Relaxed structures: I4/mmm Y2BiO2(001) on Fm-3m CoSi2(111)

5 cells of Y2BiO2(001) on 6 of CoSi2(111), with [010] along [10-1]; the film is strained by +1.2% and −2.6% in the plane and +0.7% along its normal. The learned potential PET-MAD placed the film on the substrate, for up to three pairs of terminations. DFT then relaxed up to 6 Å on each side of the interface, with the rest of the substrate held and the rest of the film rigid, and the same atoms of each slab alone.

The interface (10 Bi, 24 Co, 20 O, 48 Si and 20 Y atoms), relaxed in r2SCAN+rVV10:
122
Lattice="3.7533 0 0 0 19.5026 0 0 0 38.4" pbc="T T F"
Si 3.748 2.168 7.106
Si 1.871 5.418 7.106
Si 3.748 8.669 7.106
Si 1.871 11.919 7.106
Si 3.748 15.17 7.106
Si 1.871 18.42 7.106
Co 3.749 -0.002 7.724
Co 1.873 3.248 7.724
Co 3.749 6.499 7.724
Co 1.873 9.749 7.724
Co 3.749 13 7.724
Co 1.873 16.25 7.724
Si 1.873 1.083 8.501
Si 3.749 4.333 8.501
Si 1.873 7.584 8.501
Si 3.749 10.834 8.501
Si 1.873 14.085 8.501
Si 3.749 17.335 8.501
Si 3.75 0.002 10.024
Si 1.874 3.252 10.024
Si 3.75 6.502 10.024
Si 1.874 9.753 10.024
Si 3.75 13.003 10.024
Si 1.874 16.254 10.024
Co 1.87 1.084 10.797
Co 3.747 4.334 10.797
Co 1.87 7.585 10.797
Co 3.747 10.835 10.797
Co 1.87 14.085 10.797
Co 3.747 17.336 10.797
Si 3.75 2.168 11.564
Si 1.873 5.418 11.564
Si 3.75 8.669 11.564
Si 1.873 11.919 11.564
Si 3.75 15.17 11.564
Si 1.873 18.42 11.564
Si 1.874 1.118 13.105
Si 3.751 4.348 13.1
Si 1.874 7.599 13.091
Si 3.751 10.864 13.089
Si 1.874 14.129 13.09
Si 3.75 17.385 13.103
Co 3.75 8.695 13.844
Co 1.874 11.957 13.844
Co 3.75 2.195 13.898
Co 1.874 5.432 13.867
Co 3.75 15.215 13.86
Co 1.874 18.462 13.897
Si 3.751 6.528 14.593
Si 1.874 9.778 14.579
Si 3.751 13.043 14.58
Si 1.874 16.288 14.621
Si 3.75 0.038 14.661
Si 1.874 3.275 14.664
Si 1.874 5.456 16.125
Si 3.751 8.68 16.092
Si 1.874 11.972 16.079
Si 3.751 15.181 16.105
Si 3.751 2.181 16.174
Si 1.874 18.469 16.164
Co 3.751 6.556 16.941
Co 1.874 9.79 16.916
Co 3.752 13.037 16.934
Co 1.874 3.279 17.046
Co 1.874 16.253 16.984
Co 3.751 0.028 17.062
Si 3.75 10.874 17.281
Si 3.75 17.325 17.414
Si 3.751 4.433 17.455
Si 1.875 7.645 17.496
Si 1.876 14.072 17.467
Si 1.875 1.114 17.639
Y 0.006 2.81 19.904
Y 0.005 14.679 19.863
Y 0.006 6.765 19.95
Y 0.008 18.566 20.025
Y 0.008 10.72 20.078
O 0.007 4.798 20.932
O 0.007 8.728 20.994
O 0.007 12.717 20.968
O 1.883 14.648 21.016
O 0.007 16.584 20.989
O 0.007 0.959 21.078
O 1.883 2.865 21.05
O 1.883 6.765 21.069
O 1.884 18.533 21.108
O 1.884 10.722 21.155
Y 1.883 4.797 22.134
Y 1.884 0.976 22.237
Y 1.883 8.711 22.191
Y 1.883 12.741 22.165
Y 1.883 16.558 22.166
Bi 0.006 2.907 24.4
Bi 0.006 6.808 24.4
Bi 0.006 10.708 24.4
Bi 0.006 14.609 24.4
Bi 0.006 18.509 24.4
Y 1.873 0.959 26.618
Y 1.873 4.859 26.618
Y 1.873 8.759 26.618
Y 1.873 12.66 26.618
Y 1.873 16.561 26.618
O 1.875 2.908 27.68
O 1.875 6.808 27.68
O 1.875 10.709 27.68
O 1.875 14.609 27.68
O 1.875 18.51 27.68
O 3.751 0.957 27.753
O 3.751 4.858 27.753
O 3.751 8.758 27.753
O 3.751 12.659 27.753
O 3.751 16.559 27.753
Y 3.75 2.906 28.85
Y 3.75 6.807 28.85
Y 3.75 10.707 28.85
Y 3.75 14.608 28.85
Y 3.75 18.509 28.85
Bi 1.875 0.956 31.312
Bi 1.875 4.856 31.312
Bi 1.875 8.757 31.312
Bi 1.875 12.657 31.312
Bi 1.875 16.558 31.312

The strained slab of I4/mmm Y2BiO2(001) alone (10 Bi, 20 O and 20 Y atoms), relaxed in r2SCAN+rVV10:
50
Lattice="3.7533 0 0 0 19.5026 0 0 0 25.6" pbc="T T F"
Y 0.01 2.897 7.187
Y 0.01 6.798 7.187
Y 0.01 10.698 7.187
Y 0.01 14.599 7.187
Y 0.01 18.499 7.187
O 0.01 0.947 8.13
O 0.01 4.848 8.129
O 0.01 8.748 8.13
O 0.01 12.648 8.129
O 0.01 16.549 8.13
O 1.886 2.897 8.23
O 1.886 6.798 8.23
O 1.886 10.698 8.23
O 1.886 14.599 8.23
O 1.886 18.499 8.23
Y 1.886 0.947 9.409
Y 1.886 4.848 9.409
Y 1.886 8.748 9.409
Y 1.887 12.648 9.409
Y 1.886 16.549 9.409
Bi 0.011 2.896 11.49
Bi 0.011 6.796 11.49
Bi 0.011 10.697 11.49
Bi 0.011 14.597 11.49
Bi 0.011 18.498 11.49
Y 1.877 0.947 13.708
Y 1.877 4.848 13.708
Y 1.877 8.748 13.708
Y 1.877 12.649 13.708
Y 1.877 16.549 13.708
O 0.003 0.946 14.842
O 1.879 2.896 14.77
O 0.003 4.846 14.842
O 1.879 6.797 14.77
O 0.003 8.747 14.842
O 1.879 10.697 14.77
O 0.003 12.647 14.842
O 1.879 14.598 14.77
O 0.003 16.548 14.842
O 1.879 18.498 14.77
Y 0.001 2.895 15.94
Y 0.001 6.795 15.94
Y 0.001 10.696 15.94
Y 0.001 14.597 15.94
Y 0.001 18.497 15.94
Bi 1.879 0.944 18.402
Bi 1.879 4.845 18.402
Bi 1.879 8.745 18.402
Bi 1.879 12.646 18.402
Bi 1.879 16.546 18.402

The interface (10 Bi, 24 Co, 20 O, 48 Si and 20 Y atoms), relaxed in r2SCAN+rVV10:
122
Lattice="3.7533 0 0 0 19.5026 0 0 0 38.4" pbc="T T F"
Si 3.748 2.168 7.483
Si 1.871 5.418 7.483
Si 3.748 8.669 7.483
Si 1.871 11.919 7.483
Si 3.748 15.17 7.483
Si 1.871 18.42 7.483
Co 3.749 -0.002 8.101
Co 1.873 3.248 8.101
Co 3.749 6.499 8.101
Co 1.873 9.749 8.101
Co 3.749 13 8.101
Co 1.873 16.25 8.101
Si 1.873 1.083 8.877
Si 3.749 4.333 8.877
Si 1.873 7.584 8.877
Si 3.749 10.834 8.877
Si 1.873 14.085 8.877
Si 3.749 17.335 8.877
Si 3.75 0.002 10.401
Si 1.874 3.252 10.401
Si 3.75 6.502 10.401
Si 1.874 9.753 10.401
Si 3.75 13.003 10.401
Si 1.874 16.254 10.401
Co 1.87 1.084 11.174
Co 3.747 4.334 11.174
Co 1.87 7.585 11.174
Co 3.747 10.835 11.174
Co 1.87 14.085 11.174
Co 3.747 17.336 11.174
Si 3.75 2.168 11.941
Si 1.873 5.418 11.941
Si 3.75 8.669 11.941
Si 1.873 11.919 11.941
Si 3.75 15.17 11.941
Si 1.873 18.42 11.941
Si 1.886 1.139 13.48
Si 3.747 4.386 13.468
Si 1.881 7.63 13.479
Si 0.012 10.853 13.455
Si 1.896 14.146 13.474
Si 0.005 17.388 13.471
Co 1.894 11.941 14.184
Co 0.025 15.243 14.246
Co 0.011 2.229 14.272
Co 1.868 5.457 14.262
Co 0.009 8.711 14.28
Co 1.882 18.463 14.252
Si 0.022 13.04 14.894
Si 0.008 0.05 14.99
Si 1.887 3.302 15.03
Si 3.746 6.55 15.003
Si 1.885 9.796 15.014
Si 1.903 16.294 15.033
Si 1.922 11.957 16.423
Si 0.015 2.241 16.529
Si 1.87 5.492 16.517
Si 3.739 8.775 16.546
Si 0.051 15.202 16.511
Si 1.895 18.432 16.513
Co 0.046 13.044 17.131
Co 0.004 0.058 17.303
Co 3.727 6.571 17.344
Co 1.901 3.313 17.428
Co 1.893 9.844 17.419
Co 1.94 16.274 17.428
Si 1.918 13.989 17.844
Si 1.872 1.125 17.875
Si 0.041 4.428 17.908
Si 1.816 7.678 17.867
Si 0.049 11.022 17.922
Si 0.063 17.363 17.918
Bi 3.63 19.246 19.888
Bi 2.19 3.415 20.041
Bi 3.121 6.725 19.959
Bi 2.121 10.555 20.029
Bi 2.11 15.513 19.997
Y 0.52 13.004 22.1
Y 0.517 9.067 22.336
Y 0.512 16.959 22.349
Y 0.588 1.385 22.421
Y 0.605 5.196 22.41
O 0.521 11.088 23.247
O 2.393 13.014 23.227
O 0.518 14.939 23.246
O 0.57 7.154 23.394
O 0.56 18.899 23.377
O 2.46 1.343 23.488
O 0.583 3.287 23.457
O 2.469 5.217 23.498
O 2.406 9.112 23.457
O 2.398 16.926 23.454
Y 2.4 11.111 24.449
Y 2.397 14.912 24.45
Y 2.443 7.175 24.602
Y 2.434 18.879 24.591
Y 2.46 3.286 24.653
Bi 0.556 1.323 26.665
Bi 0.556 5.224 26.665
Bi 0.556 9.124 26.665
Bi 0.556 13.025 26.665
Bi 0.556 16.925 26.665
Y 2.428 3.276 28.735
Y 2.428 7.176 28.735
Y 2.428 11.077 28.735
Y 2.428 14.977 28.735
Y 2.428 18.878 28.735
O 2.43 1.327 29.926
O 2.43 5.228 29.926
O 2.43 9.128 29.926
O 2.43 13.029 29.926
O 2.43 16.929 29.926
O 0.553 3.275 30.008
O 0.553 7.176 30.008
O 0.553 11.076 30.008
O 0.553 14.977 30.008
O 0.553 18.877 30.008
Y 0.553 1.326 30.957
Y 0.553 5.227 30.957
Y 0.553 9.127 30.957
Y 0.553 13.028 30.957
Y 0.553 16.928 30.957

The strained slab of I4/mmm Y2BiO2(001) alone (10 Bi, 20 O and 20 Y atoms), relaxed in r2SCAN+rVV10:
50
Lattice="3.7533 0 0 0 19.5026 0 0 0 25.6" pbc="T T F"
Bi 2.596 7.318 7.165
Bi 2.598 10.611 7.168
Bi 2.595 15.228 7.168
Bi 2.596 18.497 7.152
Bi 2.598 3.227 7.296
Y 0.715 1.271 9.649
Y 0.715 12.952 9.626
Y 0.715 5.131 9.66
Y 0.715 9.04 9.714
Y 0.716 16.855 9.712
O 2.593 1.25 10.821
O 0.717 3.196 10.777
O 2.594 5.145 10.836
O 0.717 7.086 10.771
O 0.717 11.022 10.754
O 2.593 12.949 10.763
O 0.717 14.876 10.758
O 0.717 18.815 10.76
O 2.594 9.051 10.889
O 2.594 16.846 10.887
Y 2.593 3.197 11.891
Y 2.593 7.081 11.909
Y 2.593 11.018 11.889
Y 2.593 14.881 11.892
Y 2.593 18.82 11.899
Bi 0.72 1.246 14.13
Bi 0.72 5.147 14.13
Bi 0.72 9.047 14.13
Bi 0.72 12.948 14.13
Bi 0.72 16.848 14.13
Y 2.592 3.199 16.199
Y 2.592 7.099 16.199
Y 2.592 11 16.199
Y 2.592 14.9 16.199
Y 2.592 18.801 16.199
O 2.593 1.25 17.391
O 2.593 5.151 17.391
O 2.593 9.051 17.391
O 2.593 12.952 17.391
O 2.593 16.852 17.391
O 0.717 3.198 17.473
O 0.717 7.098 17.473
O 0.717 10.999 17.473
O 0.717 14.9 17.473
O 0.717 18.8 17.473
Y 0.717 1.249 18.422
Y 0.717 5.15 18.422
Y 0.717 9.05 18.422
Y 0.717 12.951 18.422
Y 0.717 16.851 18.422
